Relaxed structures: GaAs/Al0.8125Ga0.1875As0.875Sb0.125 on GaAs(001)

Each layer is strained to the substrate's lattice, and an alloy is one quasirandom cell.

A superlattice of the two layers (Al19As45Ga29Sb3), relaxed in r2SCAN:
96
Lattice="7.9917 0 0 0 7.9917 0 0 0 34.3322" pbc="T T T"
Ga 3.998 3.99 0.643
Ga 4.001 0.003 0.653
Ga 7.988 0.088 0.745
Ga 7.991 3.902 0.736
As 2.02 0.018 2.108
As 5.972 0.018 2.117
As 2.02 3.975 2.104
As 5.972 3.976 2.108
Ga 2.025 1.998 3.543
Ga 5.967 1.999 3.546
Ga 1.999 5.992 3.503
Ga 5.993 5.991 3.507
As 0.001 1.999 4.929
As 0.001 5.993 4.923
As 3.995 5.992 4.929
As 3.995 1.998 4.978
Ga 0.001 3.996 6.346
Ga 0 7.991 6.345
Ga 3.996 4.006 6.363
Ga 3.996 7.981 6.362
As 1.994 4 7.769
As 5.998 4 7.769
As 1.994 7.988 7.769
As 5.998 7.988 7.769
Ga 1.997 1.999 9.18
Ga 5.995 1.998 9.181
Ga 1.995 5.994 9.186
Ga 5.997 5.994 9.187
As 0.001 1.999 10.597
As 3.995 1.999 10.597
As 0.001 5.994 10.598
As 3.995 5.994 10.598
Ga 3.994 0 12.013
Ga 0.001 3.998 12.012
Ga 3.995 3.997 12.016
Ga 0.002 7.99 12.009
As 1.994 4 13.431
As 5.997 4 13.426
As 1.994 7.989 13.428
As 5.997 7.989 13.418
Ga 1.988 1.998 14.837
Ga 6.002 1.995 14.827
Ga 5.994 5.999 14.844
Ga 1.996 5.996 14.853
As 4 1.994 16.228
As 7.985 1.994 16.271
As 4 6.001 16.27
As 7.986 6 16.276
Al 4.009 3.976 17.645
Al 3.994 0.023 17.666
Al 7.987 0.001 17.701
Al 7.977 3.997 17.682
As 2.016 3.966 19.046
As 2.013 0.024 19.1
As 5.972 0.028 19.109
As 5.973 3.973 19.103
Ga 2.073 5.963 20.442
Al 2.004 2.025 20.537
Ga 5.901 5.996 20.489
Al 5.984 2.002 20.577
As 0.019 2.037 21.98
As 3.974 2.023 21.99
Sb 0.013 5.979 21.986
As 3.965 5.97 21.977
Al 3.9 7.99 23.365
Al 0.111 0.114 23.457
Al 3.987 3.996 23.46
Al -0.001 3.906 23.554
As 2.029 0.021 24.941
Sb 5.977 0.006 24.929
As 2.017 3.979 24.935
As 5.968 3.977 24.934
Al 2.015 2.005 26.384
Al 5.995 5.891 26.445
Ga 1.999 5.989 26.36
Al 5.979 2.089 26.468
As 0.024 2.016 27.834
As 3.973 2.017 27.838
As 0.021 5.973 27.834
As 3.977 5.974 27.835
Al 3.993 0.01 29.226
Al 0.004 7.989 29.243
Al 0.029 3.996 29.28
Al 3.969 3.985 29.265
As 2.012 0.021 30.66
As 5.981 0.019 30.651
As 2.012 3.972 30.71
As 5.982 3.975 30.658
Ga 5.913 5.994 32.041
Al 2.001 1.984 32.144
Al 5.993 1.995 32.122
Ga 2.081 6.005 32.06
As 4.002 5.997 33.55
As 4.002 1.991 33.552
As 7.987 1.99 33.56
Sb 7.988 5.995 33.569
